Relaxed structures from a DFT study of interstitial H in amorphous In-Ga-Zn oxide (In:Ga:Zn = 4:2:3)

They can include metastable forms and reference structures, such as a clean host or a free molecule. Learned potentials proposed many of the starting structures, and made any amorphous part.

A periodic cell (Ga16HIn32O96Zn24, charge -1), relaxed in r2SCAN:
169
Lattice="12.9624 0 0 0 12.9624 0 0 0 12.9624" pbc="T T T"
Ga 0.793 9.103 0.003
Zn 4.832 4.29 0.077
O 2.33 10.093 0.248
In 1.106 5.673 0.265
Zn 1.538 11.901 0.635
Zn 2.695 1.75 0.69
Zn 5.001 11.725 0.749
O 9.512 12.332 0.678
O 12.624 12 0.769
Ga 9.531 1.171 1.034
O 9.75 5.16 0.951
In 5.865 1.749 1.145
O 7.612 7.567 1.14
O 3.154 12.698 1.117
O 12.901 4.121 1.167
O 4.075 7.469 1.235
O 12.425 9.057 1.229
In 9.758 7.347 1.335
Zn 5.891 6.709 1.405
In 7.462 9.632 1.357
In 10.988 10.79 1.357
O 11.197 1.722 1.513
O 6.138 3.759 1.487
O 0.95 1.767 1.698
Zn 3.466 9.292 1.676
O 5.276 10.053 1.816
Zn 11.235 4.78 2.015
O 1.142 6.436 2.145
O 9.556 9.407 2.104
O 5.61 12.922 2.211
O 8.168 1.335 2.276
O 3.837 2.099 2.269
In 12.612 0.292 2.569
H 3.812 4.934 2.586
O 11.184 6.772 2.733
Ga 0.395 3.174 2.928
In 3.074 6.56 2.923
In 0.042 7.994 2.99
Zn 7.393 12.658 2.978
O 2.226 8.794 3.12
In 3.483 12.959 3.146
Ga 6.289 4.214 3.249
O 6.168 6.042 3.216
O 7.538 10.76 3.208
O 11.131 11.931 3.182
O 11.828 4.058 3.72
Ga 3.456 2.986 3.807
O 1.345 12.215 3.776
O 1.83 3.843 3.965
O 7.87 3.774 4.03
Zn 9.057 9.758 4.045
In 5.647 10.265 4.003
Zn 8.595 1.948 4.07
O 12.953 1.719 4.159
Zn 1.881 10.33 4.325
O 3.844 11.224 4.345
O 12.506 9.467 4.385
O 5.139 3.384 4.5
Zn 11.196 5.841 4.455
Ga 6.626 7.162 4.571
O 8.234 8.069 4.648
O 5.185 8.297 4.559
O 7.296 0.553 4.833
O 3.387 1.331 4.793
O 2.849 6.41 4.979
O 12.896 6.669 5.007
In 11.716 11.317 5.071
Zn 11.546 2.551 5.199
In 1.318 0.6 5.533
In 1.256 5.156 5.542
In 5.616 1.6 5.605
O 9.693 2.268 5.614
O 9.665 10.854 5.596
O 9.876 5.604 5.784
O 6.359 10.926 5.892
Zn 7.987 11.964 5.935
In 8.159 4.305 5.967
In 3.561 8.072 5.955
O 1.828 9.322 6.116
O 12.309 0.031 6.152
O 6.94 6.154 6.152
In 12.893 8.376 6.237
Zn 4.162 11.428 6.349
O 12.544 3.774 6.525
In 8.904 7.372 6.549
O 2.34 12.127 6.862
O 4.858 0.257 6.969
O 6.909 2.705 6.973
O 10.873 7.935 7.045
O 12.335 10.322 7.008
O 1.847 1.856 7.132
Zn 10.953 4.618 7.228
O 4.301 9.621 7.18
O 1.876 4.76 7.491
O 4.334 6.787 7.526
Zn 6.361 9.865 7.526
In 8.96 1.872 7.637
O 8.348 9.248 7.576
In 10.326 9.974 7.61
Ga 0.875 3.22 7.831
O 9.17 3.973 7.769
O 8.005 12.883 7.836
Zn 3.199 0.726 7.936
In 1.225 10.773 7.927
Ga 6.264 6.457 7.951
Zn 11.81 12.95 8.015
O 0.28 7.697 8.28
O 10.747 1.524 8.529
O 8.197 6.574 8.484
Zn 6.034 12.781 8.453
O 5.744 4.796 8.707
In 3.544 5.212 8.672
O 6.164 8.177 8.714
Ga 6.415 3.082 8.794
Ga 11.484 7.324 8.831
O 10.509 11.652 8.752
O 11.023 5.519 8.952
In 4.125 8.603 9.038
O 5.764 11.014 9.106
O 0.232 12.237 9.239
O 5.616 1.531 9.325
Ga 8.863 12.109 9.303
Zn 8.973 5.009 9.42
O 0.31 2.695 9.468
O 2.22 9.689 9.472
In 8.223 8.479 9.596
O 10.387 8.72 9.566
O 8.004 2.712 9.746
O 3.136 0.314 9.818
O 3.293 3.559 9.835
O 3.115 6.893 10.01
Zn 11.385 2.26 10.114
In 1.143 7.805 10.203
In 1.207 0.94 10.334
O 8.271 10.664 10.295
Zn 12.015 5.16 10.624
O 12.135 7.167 10.715
O 8.942 0.131 10.876
In 4.685 0.993 11.093
In 6.196 10.3 11.056
In 2.976 10.857 11.149
O 0.836 5.052 11.241
O 4.332 9.12 11.16
Ga 7.984 1.674 11.265
Ga 2.261 3.871 11.256
O 8.552 5.216 11.276
O 7.132 8.387 11.313
In 12.319 11.739 11.289
O 12.151 0.915 11.377
Ga 11.097 8.76 11.36
O 12.898 9.586 11.353
O 11.176 3.643 11.557
O 1.441 12.156 11.637
O 4.73 11.848 11.785
O 1.588 2.307 12.029
O 10.61 10.632 11.985
Ga 8.912 11.543 12.029
Zn 7.549 6.699 12.07
In 3.879 7.12 12.064
O 6.557 1.055 12.207
O 1.659 7.58 12.322
Ga 9.552 4.181 12.398
O 9.902 7.866 12.352
O 5.67 6 12.491
O 4.321 2.388 12.606
O 3.055 5.004 12.612
O 8.968 2.417 12.665
O 7.274 10.969 12.794
In 12.546 2.342 12.94

A periodic cell (Ga16HIn32O96Zn24, charge -1), relaxed in HSE06:
169
Lattice="12.9624 0 0 0 12.9624 0 0 0 12.9624" pbc="T T T"
Ga 0.794 9.089 0.005
Zn 4.815 4.295 0.091
O 2.333 10.079 0.239
In 1.113 5.67 0.27
Zn 1.548 11.885 0.629
Zn 2.682 1.745 0.696
Zn 5 11.727 0.746
O 9.523 12.321 0.661
O 12.632 11.992 0.765
O 9.754 5.165 0.949
Ga 9.54 1.159 1.031
In 5.82 1.755 1.132
O 7.605 7.594 1.137
O 3.155 12.69 1.132
O 12.912 4.121 1.175
O 4.067 7.477 1.224
O 12.442 9.08 1.242
In 9.743 7.351 1.333
Zn 5.886 6.727 1.415
In 7.467 9.65 1.364
In 10.991 10.792 1.353
O 11.21 1.704 1.491
O 6.113 3.744 1.508
O 0.938 1.767 1.704
Zn 3.476 9.295 1.673
O 5.283 10.062 1.824
Zn 11.254 4.808 2.005
O 1.122 6.467 2.126
O 9.554 9.417 2.095
O 5.61 12.943 2.193
O 8.22 1.315 2.3
O 3.819 2.1 2.273
In 12.614 0.29 2.563
H 3.803 4.986 2.562
O 11.167 6.785 2.736
Ga 0.387 3.167 2.935
In 3.041 6.586 2.913
In 0.023 8.005 2.989
Zn 7.378 12.672 2.983
O 2.225 8.795 3.107
In 3.483 12.948 3.149
O 6.192 6.039 3.219
O 7.527 10.761 3.209
O 11.171 11.909 3.176
Ga 6.269 4.211 3.265
O 11.824 4.059 3.712
Ga 3.437 2.954 3.824
O 1.358 12.213 3.772
O 1.827 3.839 3.967
Zn 9.045 9.748 4.044
In 5.653 10.258 4.014
Zn 8.595 1.951 4.087
O 7.834 3.761 4.065
O 12.941 1.708 4.159
Zn 1.893 10.32 4.328
O 3.862 11.224 4.341
O 12.506 9.449 4.401
O 5.114 3.371 4.505
Zn 11.206 5.841 4.46
Ga 6.633 7.153 4.581
O 5.203 8.3 4.58
O 8.238 8.056 4.663
O 7.282 0.557 4.838
O 3.382 1.306 4.787
O 2.847 6.431 4.966
O 12.905 6.66 5.022
In 11.715 11.296 5.069
Zn 11.547 2.578 5.196
In 1.309 0.577 5.525
In 1.279 5.165 5.537
In 5.626 1.609 5.617
O 9.697 2.27 5.631
O 9.673 10.848 5.587
O 9.872 5.603 5.786
O 6.364 10.921 5.893
Zn 7.985 11.969 5.943
In 8.162 4.308 5.98
In 3.572 8.07 5.96
O 1.841 9.305 6.108
O 6.942 6.147 6.157
In 12.913 8.368 6.243
O 12.329 12.943 6.153
Zn 4.155 11.428 6.352
O 12.539 3.784 6.534
In 8.913 7.365 6.553
O 2.332 12.116 6.873
O 4.853 0.27 6.963
O 6.908 2.711 6.981
O 10.879 7.929 7.044
O 12.349 10.297 7.02
O 1.834 1.848 7.098
Zn 10.948 4.628 7.24
O 4.296 9.616 7.19
O 1.897 4.739 7.466
O 4.328 6.785 7.527
Zn 6.358 9.865 7.53
In 8.964 1.883 7.646
O 8.361 9.237 7.567
In 10.334 9.959 7.594
Ga 0.879 3.211 7.812
O 9.162 3.974 7.775
O 8.004 12.902 7.838
Zn 3.187 0.735 7.923
Ga 6.262 6.453 7.948
In 1.211 10.788 7.945
Zn 11.801 12.945 8.014
O 0.289 7.689 8.277
Zn 6.034 12.793 8.446
O 10.729 1.509 8.547
O 8.194 6.581 8.476
O 5.738 4.797 8.702
In 3.536 5.226 8.668
O 6.16 8.171 8.701
O 10.479 11.646 8.694
Ga 6.412 3.083 8.798
Ga 11.495 7.328 8.829
O 11.019 5.531 8.961
In 4.13 8.602 9.036
O 5.785 11.021 9.11
O 5.617 1.536 9.337
Ga 8.861 12.11 9.294
O 0.217 12.232 9.259
O 0.323 2.674 9.447
Zn 8.972 5.027 9.424
O 2.224 9.701 9.474
In 8.232 8.485 9.572
O 10.391 8.714 9.562
O 3.127 0.37 9.814
O 7.991 2.714 9.754
O 3.283 3.601 9.841
O 3.108 6.909 10.005
Zn 11.407 2.25 10.119
In 1.147 7.829 10.194
In 1.205 0.937 10.343
O 8.281 10.663 10.284
Zn 12.003 5.178 10.642
O 12.156 7.184 10.699
O 8.918 0.124 10.87
In 6.21 10.291 11.043
In 4.68 0.992 11.089
O 4.344 9.113 11.149
In 2.986 10.83 11.166
Ga 7.976 1.672 11.269
Ga 2.249 3.872 11.26
O 0.815 5.031 11.274
O 8.549 5.214 11.284
O 7.152 8.382 11.278
Ga 11.109 8.772 11.35
In 12.345 11.744 11.323
O 12.172 0.914 11.392
O 12.907 9.589 11.363
O 11.168 3.645 11.56
O 1.467 12.146 11.629
O 4.728 11.842 11.774
O 1.578 2.31 12.031
O 10.628 10.645 11.964
Ga 8.922 11.535 12.014
Zn 7.511 6.689 12.051
In 3.866 7.118 12.063
O 6.539 1.079 12.209
O 1.656 7.574 12.311
Ga 9.546 4.176 12.404
O 9.959 7.871 12.374
O 5.65 6.008 12.499
O 4.302 2.381 12.6
O 3.045 5.01 12.609
O 8.967 2.409 12.666
O 7.289 10.944 12.774
In 12.55 2.352 12.942
